Relaxed structures from a DFT study of the aqueous equilibrium [Ge(C6H5O7)(OH)2(H2O)]⁻ ⇌ [Ge(C6H4O7)(OH)2(H2O)]²⁻ + H⁺; ligand, in any protonation state: citrate

They can include metastable forms and fragments. Learned potentials proposed many of the starting structures.

A dissolved species (6 C, 1 Ge, 8 H and 10 O atoms, charge -2, singlet), relaxed in B3LYP-D4 in a continuum of water:
25
pbc="F F F"
Ge -0.132 1.736 -0.458
O 0.102 -0.122 -0.807
C -0.053 -0.905 0.363
C 0.681 -2.244 0.175
C 2.129 -2.126 -0.258
O 2.987 -2.937 0.059
O 2.424 -1.105 -1.051
C -1.546 -1.155 0.624
C -2.428 0.087 0.668
O -1.95 1.227 0.298
O -3.603 -0.036 1.047
C 0.536 -0.1 1.553
O 0.589 1.169 1.342
O 0.882 -0.65 2.603
H 0.631 -2.849 1.088
H 0.165 -2.803 -0.623
H -1.934 -1.788 -0.191
H -1.692 -1.715 1.56
O 1.579 2.057 -1.12
O -1.049 2.073 -2.035
O -0.353 3.399 0.329
H 1.585 -0.538 -1.154
H 1.762 3.006 -1.061
H -0.411 2.379 -2.696
H -0.904 3.941 -0.255

A dissolved species (6 C, 1 Ge, 8 H and 10 O atoms, charge -2, singlet), relaxed in B3LYP-D4 in a continuum of water:
25
pbc="F F F"
Ge -0.338 -0.513 -1.637
O -0.777 0.288 -0.037
C 0.379 0.494 0.742
C 1.012 1.822 0.282
C 1.211 1.967 -1.231
O 0.734 1.081 -2.064
O 1.828 2.953 -1.648
C -0.021 0.473 2.211
C -0.672 -0.846 2.669
O -0.713 -1.838 1.877
O -1.121 -0.866 3.845
C 1.411 -0.625 0.453
O 1.22 -1.231 -0.676
O 2.364 -0.851 1.199
H 1.982 2.007 0.766
H 0.342 2.645 0.582
H -0.734 1.291 2.398
H 0.851 0.662 2.856
O 0.253 -1.482 -3.058
O -1.238 -2.237 -0.737
O -1.894 -0.028 -2.468
H -0.369 -1.388 -3.795
H -2.199 -2.256 -0.879
H -1.105 -2.086 0.247
H -2.406 0.563 -1.896

A dissolved species (6 C, 1 Ge, 10 H and 11 O atoms, charge -2, singlet), relaxed in B3LYP-D4 in a continuum of water:
28
pbc="F F F"
Ge 2.571 -0.619 1.981
O -1.38 1.262 0.73
C -1.337 0.647 -0.55
C -1.102 -0.884 -0.414
C 0.3 -1.255 0.038
O 0.654 -0.817 1.192
O 1.033 -1.94 -0.706
C -2.721 0.928 -1.181
C -3.136 0.179 -2.437
O -4.258 -0.306 -2.547
O -2.276 0.106 -3.429
C -0.16 1.279 -1.351
O 0.727 1.86 -0.689
O -0.153 1.138 -2.61
H -1.294 -1.384 -1.371
H -1.829 -1.254 0.326
H -2.785 2.004 -1.414
H -3.477 0.713 -0.415
O 3.13 -2.008 0.992
O 2.574 1.045 1.294
O 4.242 -0.458 2.766
O 1.66 -0.898 3.524
H -0.492 1.633 0.882
H 1.825 1.22 0.687
H 2.293 -0.896 4.259
H 2.46 -2.169 0.284
H 4.295 0.338 3.315
H -1.365 0.534 -3.157

A dissolved species with 12 outer waters (6 C, 1 Ge, 32 H and 22 O atoms, charge -2, singlet), relaxed in B3LYP-D4 in a continuum of water:
61
pbc="F F F"
Ge 0.514 0.405 -0.702
O 0.373 -1.502 -0.666
C 0.017 -1.987 0.619
C 0.541 -3.423 0.785
C 2.009 -3.615 0.469
O 2.703 -4.446 1.042
O 2.515 -2.873 -0.5
C -1.51 -1.959 0.779
C -2.169 -0.642 0.415
O -1.461 0.33 -0.04
O -3.402 -0.539 0.569
C 0.646 -1.036 1.667
O 1.017 0.098 1.192
O 0.735 -1.348 2.86
H 0.343 -3.794 1.797
H -0.01 -4.067 0.08
H -1.949 -2.727 0.124
H -1.8 -2.216 1.809
O 2.308 0.388 -1.149
O -0.175 0.52 -2.406
O 0.438 2.216 -0.286
H 1.801 -2.227 -0.81
H 2.418 0.807 -2.023
H 0.384 1.105 -2.951
H -0.432 2.597 -0.511
O 2.405 3.775 -1.318
H 1.637 3.279 -0.933
H 3.163 3.35 -0.865
O -1.144 -2.764 -2.659
H -0.577 -2.348 -1.974
H -1.754 -2.038 -2.906
O 4.036 1.981 0.182
H 4.925 1.706 -0.088
H 3.421 1.331 -0.252
O -2.421 2.889 -0.462
H -2.393 3.286 0.441
H -2.233 1.937 -0.307
O 0.406 3.047 2.342
H 0.491 2.65 1.442
H 0.536 2.311 2.981
O 0.74 1.046 4.29
H 0.813 0.176 3.833
H 1.59 1.162 4.741
O -2.614 -0.366 -3.09
H -2.795 -0.113 -4.007
H -1.74 0.056 -2.874
O -2.18 3.849 2.135
H -1.231 3.586 2.279
H -2.191 4.813 2.223
O 2.007 2.101 -3.469
H 2.521 2.287 -4.268
H 2.228 2.818 -2.824
O -4.907 -2.629 1.545
H -5.81 -2.28 1.581
H -4.365 -1.882 1.198
O 5.363 -4.761 0.215
H 4.425 -4.626 0.478
H 5.47 -4.214 -0.578
O -4.961 1.528 -0.487
H -4.274 2.216 -0.588
H -4.444 0.777 -0.118

A dissolved species with 12 outer waters (6 C, 1 Ge, 32 H and 22 O atoms, charge -2, singlet), relaxed in B3LYP-D4 in a continuum of water:
61
pbc="F F F"
Ge -0.435 0.104 -1.466
O -0.638 0.902 0.191
C 0.614 1.188 0.771
C 1.074 2.552 0.219
C 1.047 2.662 -1.306
O 0.458 1.777 -2.042
O 1.604 3.642 -1.835
C 0.464 1.145 2.284
C -0.046 -0.203 2.805
O -0.073 -1.206 2.036
O -0.402 -0.234 4.019
C 1.653 0.146 0.295
O 1.321 -0.472 -0.79
O 2.736 -0.004 0.867
H 2.085 2.816 0.561
H 0.389 3.328 0.599
H -0.239 1.929 2.602
H 1.423 1.359 2.78
O -0.002 -0.749 -3.016
O -1.058 -1.62 -0.544
O -2.117 0.56 -2.042
H -0.797 -0.909 -3.564
H -2.058 -1.704 -0.474
H -0.74 -1.529 0.392
H -2.671 0.886 -1.317
O -3.139 0.574 1.297
H -2.216 0.719 0.989
H -3.407 -0.248 0.841
O -1.54 -2.289 5.359
H -1.134 -1.525 4.868
H -2.443 -2.003 5.564
O 2.821 5.606 -0.322
H 3.03 6.31 -0.953
H 2.386 4.906 -0.863
O 3.91 -1.794 -3.191
H 3.298 -1.145 -3.617
H 3.393 -2.611 -3.124
O -3.644 -1.851 -0.111
H -3.718 -2.658 0.471
H -4.267 -1.975 -0.843
O -1.281 -3.515 2.863
H -1.471 -3.277 3.798
H -0.825 -2.7 2.529
O -0.329 1.954 5.634
H -0.347 1.164 5.036
H -0.59 1.611 6.501
O -3.625 -3.926 1.589
H -3.55 -4.787 1.151
H -2.753 -3.794 2.057
O -2.662 -0.992 -4.182
H -3.021 -1.849 -3.905
H -2.698 -0.427 -3.373
O 2.18 0.007 -4.362
H 1.333 -0.24 -3.897
H 2.046 -0.251 -5.287
O 2.62 2.802 -4.362
H 2.232 3.137 -3.526
H 2.449 1.836 -4.34
O 4.836 -1.082 -0.649
H 4.467 -1.311 -1.531
H 4.072 -0.744 -0.134
